Relaxed structures: La2TiRh4Si3

In La2TiRh4Si3, one Si atom in 9 (4-fold site) was replaced by Zn, As or Pb. All runs used one cell of 30 atoms, in which the atoms and the lattice relaxed.

Zn substituting for Si (4-fold site) in La2TiRh4Si3 (C222), 1 in 9, relaxed in r2SCAN:
{"group": "C222", "cell": {"a": 5.842, "b": 17.532, "c": 10.537}, "sites": [["La", "4k", 0.25, 0.25, 0.2527], ["La", "8l", 0.249, 0.0838, 0.7453], ["Rh", "2c", 0, 0.5, 0.5], ["Rh", "2d", 0, 0, 0.5], ["Rh", "4h", 0, 0.1669, 0.5], ["Rh", "4h", 0, 0.3328, 0.5], ["Rh", "4k", 0.25, 0.25, 0.863], ["Rh", "8l", 0.2394, 0.0862, 0.1442], ["Si", "4g", 0, 0.1661, 0], ["Si", "4k", 0.25, 0.25, 0.6207], ["Si", "8l", 0.2488, 0.4165, 0.382], ["Ti", "2a", 0, 0, 0], ["Ti", "4g", 0, 0.3323, 0], ["Zn", "2b", 0, 0.5, 0]]}

Zn substituting for Si (4-fold site) in La2TiRh4Si3 (C222), 1 in 9, relaxed in PBEsol:
{"group": "C222", "cell": {"a": 5.797, "b": 17.397, "c": 10.442}, "sites": [["La", "4k", 0.25, 0.25, 0.2524], ["La", "8l", 0.2488, 0.0836, 0.7452], ["Rh", "2c", 0, 0.5, 0.5], ["Rh", "2d", 0, 0, 0.5], ["Rh", "4h", 0, 0.167, 0.5], ["Rh", "4h", 0, 0.3327, 0.5], ["Rh", "4k", 0.25, 0.25, 0.8625], ["Rh", "8l", 0.2394, 0.0862, 0.1445], ["Si", "4g", 0, 0.1663, 0], ["Si", "4k", 0.25, 0.25, 0.6226], ["Si", "8l", 0.2488, 0.4164, 0.3806], ["Ti", "2a", 0, 0, 0], ["Ti", "4g", 0, 0.3327, 0], ["Zn", "2b", 0, 0.5, 0]]}

Zn substituting for Si (4-fold site) in La2TiRh4Si3 (C222), 1 in 9, relaxed in HSE06:
{"group": "C222", "cell": {"a": 5.82, "b": 17.469, "c": 10.501}, "sites": [["La", "4k", 0.25, 0.25, 0.2531], ["La", "8l", 0.2476, 0.0845, 0.7437], ["Rh", "2c", 0, 0.5, 0.5], ["Rh", "2d", 0, 0, 0.5], ["Rh", "4h", 0, 0.1669, 0.5], ["Rh", "4h", 0, 0.3328, 0.5], ["Rh", "4k", 0.25, 0.25, 0.8633], ["Rh", "8l", 0.2392, 0.0861, 0.1444], ["Si", "4g", 0, 0.1658, 0], ["Si", "4k", 0.25, 0.25, 0.6205], ["Si", "8l", 0.2484, 0.4165, 0.3822], ["Ti", "2a", 0, 0, 0], ["Ti", "4g", 0, 0.3313, 0], ["Zn", "2b", 0, 0.5, 0]]}

As substituting for Si (4-fold site) in La2TiRh4Si3 (C222), 1 in 9, relaxed in r2SCAN:
{"group": "C222", "cell": {"a": 5.888, "b": 17.657, "c": 10.361}, "sites": [["As", "2b", 0, 0.5, 0], ["La", "4k", 0.25, 0.25, 0.2532], ["La", "8l", 0.249, 0.0834, 0.7466], ["Rh", "2c", 0, 0.5, 0.5], ["Rh", "2d", 0, 0, 0.5], ["Rh", "4h", 0, 0.1668, 0.5], ["Rh", "4h", 0, 0.3334, 0.5], ["Rh", "4k", 0.25, 0.25, 0.8624], ["Rh", "8l", 0.2449, 0.0848, 0.1392], ["Si", "4g", 0, 0.1673, 0], ["Si", "4k", 0.25, 0.25, 0.6206], ["Si", "8l", 0.2497, 0.0834, 0.3793], ["Ti", "2a", 0, 0, 0], ["Ti", "4g", 0, 0.3319, 0]]}

As substituting for Si (4-fold site) in La2TiRh4Si3 (C222), 1 in 9, relaxed in PBEsol:
{"group": "C222", "cell": {"a": 5.845, "b": 17.528, "c": 10.262}, "sites": [["As", "2b", 0, 0.5, 0], ["La", "4k", 0.25, 0.25, 0.2531], ["La", "8l", 0.2493, 0.0834, 0.7466], ["Rh", "2c", 0, 0.5, 0.5], ["Rh", "2d", 0, 0, 0.5], ["Rh", "4h", 0, 0.1668, 0.5], ["Rh", "4h", 0, 0.3334, 0.5], ["Rh", "4k", 0.25, 0.25, 0.8623], ["Rh", "8l", 0.2455, 0.0847, 0.139], ["Si", "4g", 0, 0.1674, 0], ["Si", "4k", 0.25, 0.25, 0.6221], ["Si", "8l", 0.2496, 0.0834, 0.3779], ["Ti", "2a", 0, 0, 0], ["Ti", "4g", 0, 0.3322, 0]]}

As substituting for Si (4-fold site) in La2TiRh4Si3 (C222), 1 in 9, relaxed in HSE06:
{"group": "C222", "cell": {"a": 5.869, "b": 17.602, "c": 10.291}, "sites": [["As", "2b", 0, 0.5, 0], ["La", "4k", 0.25, 0.25, 0.2533], ["La", "8l", 0.2489, 0.0834, 0.7468], ["Rh", "2c", 0, 0.5, 0.5], ["Rh", "2d", 0, 0, 0.5], ["Rh", "4h", 0, 0.1668, 0.5], ["Rh", "4h", 0, 0.3334, 0.5], ["Rh", "4k", 0.25, 0.25, 0.8624], ["Rh", "8l", 0.2462, 0.0844, 0.1389], ["Si", "4g", 0, 0.1673, 0], ["Si", "4k", 0.25, 0.25, 0.6207], ["Si", "8l", 0.2498, 0.0834, 0.3794], ["Ti", "2a", 0, 0, 0], ["Ti", "4g", 0, 0.3317, 0]]}

Pb substituting for Si (4-fold site) in La2TiRh4Si3 (C222), 1 in 9, relaxed in r2SCAN:
{"group": "C222", "cell": {"a": 5.89, "b": 17.666, "c": 10.554}, "sites": [["La", "4k", 0.25, 0.25, 0.2556], ["La", "8l", 0.2477, 0.0845, 0.7407], ["Pb", "2b", 0, 0.5, 0], ["Rh", "2c", 0, 0.5, 0.5], ["Rh", "2d", 0, 0, 0.5], ["Rh", "4h", 0, 0.1669, 0.5], ["Rh", "4h", 0, 0.3328, 0.5], ["Rh", "4k", 0.25, 0.25, 0.8611], ["Rh", "8l", 0.2294, 0.0899, 0.1478], ["Si", "4g", 0, 0.1676, 0], ["Si", "4k", 0.25, 0.25, 0.6193], ["Si", "8l", 0.2492, 0.4165, 0.382], ["Ti", "2a", 0, 0, 0], ["Ti", "4g", 0, 0.3285, 0]]}

Pb substituting for Si (4-fold site) in La2TiRh4Si3 (C222), 1 in 9, relaxed in PBEsol:
{"group": "C222", "cell": {"a": 5.843, "b": 17.526, "c": 10.465}, "sites": [["La", "4k", 0.25, 0.25, 0.2554], ["La", "8l", 0.2477, 0.0844, 0.7406], ["Pb", "2b", 0, 0.5, 0], ["Rh", "2c", 0, 0.5, 0.5], ["Rh", "2d", 0, 0, 0.5], ["Rh", "4h", 0, 0.167, 0.5], ["Rh", "4h", 0, 0.3327, 0.5], ["Rh", "4k", 0.25, 0.25, 0.8607], ["Rh", "8l", 0.2295, 0.0899, 0.1479], ["Si", "4g", 0, 0.1678, 0], ["Si", "4k", 0.25, 0.25, 0.6212], ["Si", "8l", 0.2491, 0.4164, 0.3808], ["Ti", "2a", 0, 0, 0], ["Ti", "4g", 0, 0.3291, 0]]}

Pb substituting for Si (4-fold site) in La2TiRh4Si3 (C222), 1 in 9, relaxed in HSE06:
{"group": "C222", "cell": {"a": 5.868, "b": 17.599, "c": 10.503}, "sites": [["La", "4k", 0.25, 0.25, 0.2562], ["La", "8l", 0.2478, 0.0844, 0.7404], ["Pb", "2b", 0, 0.5, 0], ["Rh", "2c", 0, 0.5, 0.5], ["Rh", "2d", 0, 0, 0.5], ["Rh", "4h", 0, 0.1668, 0.5], ["Rh", "4h", 0, 0.3329, 0.5], ["Rh", "4k", 0.25, 0.25, 0.8609], ["Rh", "8l", 0.2304, 0.0895, 0.1474], ["Si", "4g", 0, 0.1674, 0], ["Si", "4k", 0.25, 0.25, 0.6191], ["Si", "8l", 0.2491, 0.4165, 0.382], ["Ti", "2a", 0, 0, 0], ["Ti", "4g", 0, 0.3281, 0]]}
